Relaxed structures: P63/mmc Zr(10-10) on Pna21 CdP2(100)

5 cells of Zr(10-10) on 3 of CdP2(100), with [0001] along [001]; the film is strained by +0.6% and +0.2% in the plane and −0.1% along its normal. The learned potential PET-MAD placed the film on the substrate, for up to three pairs of terminations. DFT then relaxed up to 6 Å on each side of the interface, with the rest of the substrate held and the rest of the film rigid, and the same atoms of each slab alone.

The interface (Cd24P48Zr50), relaxed in r2SCAN+rVV10:
122
Lattice="5.1701 0 0 0 16.2071 0 0 0 44.8" pbc="T T F"
P 4.522 2.498 6.965
P 4.522 7.901 6.965
P 4.522 13.303 6.965
Cd 2.795 0.645 7.25
Cd 2.795 6.047 7.25
Cd 2.795 11.449 7.25
P 3.411 3.843 8.257
P 3.411 9.245 8.257
P 3.411 14.647 8.257
P 0.71 1.497 8.409
P 0.71 6.899 8.409
P 0.71 12.302 8.409
P 1.788 3.017 9.516
P 1.788 8.42 9.516
P 1.788 13.822 9.516
Cd 0.014 4.845 9.856
Cd 0.014 10.248 9.856
Cd 0.014 15.65 9.856
Cd 2.588 2.16 11.749
Cd 2.588 7.562 11.749
Cd 2.588 12.965 11.749
P 4.375 0.318 12.084
P 4.375 5.72 12.084
P 4.375 11.122 12.084
P 3.357 4.176 13.208
P 3.357 9.579 13.208
P 3.357 14.981 13.208
P 0.772 1.226 13.332
P 0.772 6.628 13.332
P 0.772 12.031 13.332
P 1.79 5.085 14.456
P 1.79 10.487 14.456
P 1.79 15.89 14.456
Cd 0.003 3.242 14.791
Cd 0.003 8.645 14.791
Cd 0.003 14.047 14.791
Cd 2.588 0.541 16.709
Cd 2.588 5.944 16.709
Cd 2.588 11.346 16.709
P 4.375 2.384 17.044
P 4.375 7.786 17.044
P 4.375 13.188 17.044
P 3.357 3.927 18.167
P 3.357 9.33 18.167
P 3.357 14.732 18.167
P 0.772 1.475 18.292
P 0.772 6.877 18.292
P 0.772 12.28 18.292
P 1.79 3.019 19.415
P 1.79 8.421 19.415
P 1.79 13.823 19.415
Cd 0.003 4.861 19.75
Cd 0.003 10.264 19.75
Cd 0.003 15.666 19.75
Cd 2.824 12.801 21.5
Cd 2.627 2.068 21.622
Cd 2.479 7.537 21.697
P 4.171 0.074 22.023
P 4.237 5.686 21.971
P 4.335 10.78 22.089
P 0.623 12.309 22.762
P 3.464 3.998 23.116
P 0.54 1.105 23.162
P 0.407 6.994 23.178
P 3.028 14.837 23.282
P 3.1 9.385 23.492
Cd 0.735 3.687 24.176
Cd 0.276 14.359 24.29
Cd 0.566 9.651 24.351
P 1.913 12.034 24.506
P 1.523 6.408 25.043
Zr 2.192 0.571 25.079
P 4.596 1.377 25.214
Zr 3.924 7.3 25.249
Zr 3.228 3.929 25.697
Zr 2.941 13.829 25.872
Zr 3.151 10.37 25.971
Zr 0.432 12.117 26.761
Zr 1.064 8.464 26.947
Zr 0.104 15.575 26.977
Zr 0.77 2.437 27.108
Zr 0.49 5.335 27.09
Zr 3.257 2.353 28.64
Zr 3.096 5.552 28.602
Zr 3.415 8.714 28.626
Zr 2.888 15.406 28.626
Zr 3.068 12.092 28.672
Zr 0.604 10.435 29.536
Zr 0.472 13.702 29.593
Zr 0.493 0.729 29.737
Zr 0.646 7.167 29.718
Zr 0.549 3.969 29.812
Zr 3.145 0.708 31.507
Zr 3.145 3.949 31.507
Zr 3.145 7.191 31.507
Zr 3.145 10.432 31.507
Zr 3.145 13.674 31.507
Zr 0.559 2.329 32.44
Zr 0.559 5.57 32.44
Zr 0.559 8.812 32.44
Zr 0.559 12.053 32.44
Zr 0.559 15.294 32.44
Zr 3.141 2.327 34.309
Zr 3.141 5.568 34.309
Zr 3.141 8.81 34.309
Zr 3.141 12.051 34.309
Zr 3.141 15.293 34.309
Zr 0.552 0.706 35.183
Zr 0.552 3.947 35.183
Zr 0.552 7.189 35.183
Zr 0.552 10.43 35.183
Zr 0.552 13.672 35.183
Zr 3.141 0.704 37.004
Zr 3.141 3.945 37.004
Zr 3.141 7.187 37.004
Zr 3.141 10.428 37.004
Zr 3.141 13.67 37.004
Zr 0.552 2.326 37.831
Zr 0.552 5.567 37.831
Zr 0.552 8.809 37.831
Zr 0.552 12.05 37.831
Zr 0.552 15.291 37.831

The strained slab of P63/mmc Zr(10-10) alone (Zr50), relaxed in r2SCAN+rVV10:
50
Lattice="5.1701 0 0 0 16.2071 0 0 0 25.6" pbc="T T F"
Zr 3.23 0.714 6.876
Zr 3.227 3.948 6.883
Zr 3.229 7.207 6.895
Zr 3.232 10.429 6.869
Zr 3.226 13.682 6.902
Zr 0.622 2.33 7.762
Zr 0.623 5.572 7.767
Zr 0.622 8.823 7.761
Zr 0.622 12.048 7.765
Zr 0.626 15.306 7.763
Zr 3.19 2.334 9.563
Zr 3.19 5.575 9.563
Zr 3.188 8.821 9.566
Zr 3.19 12.054 9.563
Zr 3.193 15.305 9.565
Zr 0.598 0.713 10.506
Zr 0.598 3.954 10.504
Zr 0.597 7.195 10.499
Zr 0.595 10.437 10.508
Zr 0.599 13.679 10.496
Zr 3.181 0.717 12.352
Zr 3.181 3.958 12.352
Zr 3.181 7.2 12.352
Zr 3.181 10.441 12.352
Zr 3.181 13.683 12.352
Zr 0.596 2.338 13.285
Zr 0.596 5.579 13.285
Zr 0.596 8.82 13.285
Zr 0.596 12.062 13.285
Zr 0.596 15.303 13.285
Zr 3.177 2.336 15.155
Zr 3.177 5.577 15.155
Zr 3.177 8.819 15.155
Zr 3.177 12.06 15.155
Zr 3.177 15.302 15.155
Zr 0.588 0.715 16.028
Zr 0.588 3.956 16.028
Zr 0.588 7.198 16.028
Zr 0.588 10.439 16.028
Zr 0.588 13.681 16.028
Zr 3.178 0.713 17.849
Zr 3.178 3.954 17.849
Zr 3.178 7.196 17.849
Zr 3.178 10.437 17.849
Zr 3.178 13.679 17.849
Zr 0.588 2.335 18.676
Zr 0.588 5.576 18.676
Zr 0.588 8.818 18.676
Zr 0.588 12.059 18.676
Zr 0.588 15.3 18.676
